Relaxed crystal structures

PmCuO2 (R-3m), relaxed in r2SCAN:
{"group": "R-3m", "cell": {"a": 3.696, "c": 17.014}, "sites": [["Cu", "3a", 0, 0, 0], ["Pm", "3b", 0, 0, 0.5], ["O", "6c", 0, 0, 0.1059]]}

CsPmO2 (P63/mmc), relaxed in r2SCAN:
{"group": "P6_3/mmc", "cell": {"a": 3.649, "c": 13.757}, "sites": [["Pm", "2a", 0, 0, 0], ["Cs", "2d", "1/3", "2/3", 0.75], ["O", "4f", "1/3", "2/3", 0.0847]]}

Si2O4Se (R-3m), relaxed in r2SCAN:
{"group": "R-3m", "cell": {"a": 13.9, "c": 14.031}, "sites": [["Si", "36i", 0.9999, 0.2223, 0.1131], ["O", "18h", 0.9001, 0.0999, 0.1407], ["O", "18g", 0.3517, 0, 0.5], ["O", "18h", 0.1156, 0.8844, 0.145], ["O", "18f", 0.2422, 0, 0], ["Se", "18h", 0.0864, 0.9136, 0.463]]}

Pm4O5Se (P-3m1), relaxed in r2SCAN:
{"group": "P-3m1", "cell": {"a": 3.889, "c": 12.898}, "sites": [["Pm", "2d", "1/3", "2/3", 0.1115], ["Pm", "2d", "1/3", "2/3", 0.6585], ["O", "1a", 0, 0, 0], ["O", "2d", "1/3", "2/3", 0.842], ["O", "2d", "1/3", "2/3", 0.2939], ["Se", "1b", 0, 0, 0.5]]}

Pm2SiO4Se (Pbcm), relaxed in r2SCAN:
{"group": "Pbcm", "cell": {"a": 6.155, "b": 7.138, "c": 10.987}, "sites": [["Pm", "4d", 0.1285, 0.0341, 0.25], ["Pm", "4c", 0.6078, 0.25, 0], ["Si", "4c", 0.112, 0.25, 0], ["Se", "4d", 0.4217, 0.387, 0.25], ["O", "8e", 0.2705, 0.074, 0.0324], ["O", "8e", 0.9497, 0.2646, 0.118]]}

Pm3BiO6 (Ia-3), relaxed in r2SCAN:
{"group": "Ia-3", "cell": {"a": 11.039}, "sites": [["Bi", "8b", 0.25, 0.25, 0.25], ["Pm", "24d", 0.9684, 0, 0.25], ["O", "48e", 0.3919, 0.1491, 0.3798]]}

Pm4NiO7 (C2/m), relaxed in r2SCAN:
{"group": "C2/m", "cell": {"a": 13.082, "b": 3.862, "c": 9.046, "beta": 133.33}, "sites": [["Pm", "4i", 0.2424, 0, 0.1508], ["Pm", "4i", 0.084, 0, 0.387], ["Ni", "2b", 0, 0.5, 0], ["O", "2a", 0, 0, 0], ["O", "4i", 0.2932, 0, 0.441], ["O", "4i", 0.8688, 0, 0.2995], ["O", "4i", 0.417, 0, 0.1059]]}

La4O5Se (P-3m1), relaxed in r2SCAN:
{"group": "P-3m1", "cell": {"a": 4.015, "c": 13.236}, "sites": [["La", "2d", "1/3", "2/3", 0.1104], ["La", "2d", "1/3", "2/3", 0.6583], ["O", "1a", 0, 0, 0], ["O", "2d", "1/3", "2/3", 0.842], ["O", "2d", "1/3", "2/3", 0.2932], ["Se", "1b", 0, 0, 0.5]]}

Pm2Y2O5Se (P-3m1), relaxed in r2SCAN:
{"group": "P-3m1", "cell": {"a": 3.828, "c": 12.695}, "sites": [["Y", "2d", "1/3", "2/3", 0.1079], ["Pm", "2d", "1/3", "2/3", 0.6626], ["O", "1a", 0, 0, 0], ["O", "2d", "1/3", "2/3", 0.85], ["O", "2d", "1/3", "2/3", 0.2872], ["Se", "1b", 0, 0, 0.5]]}
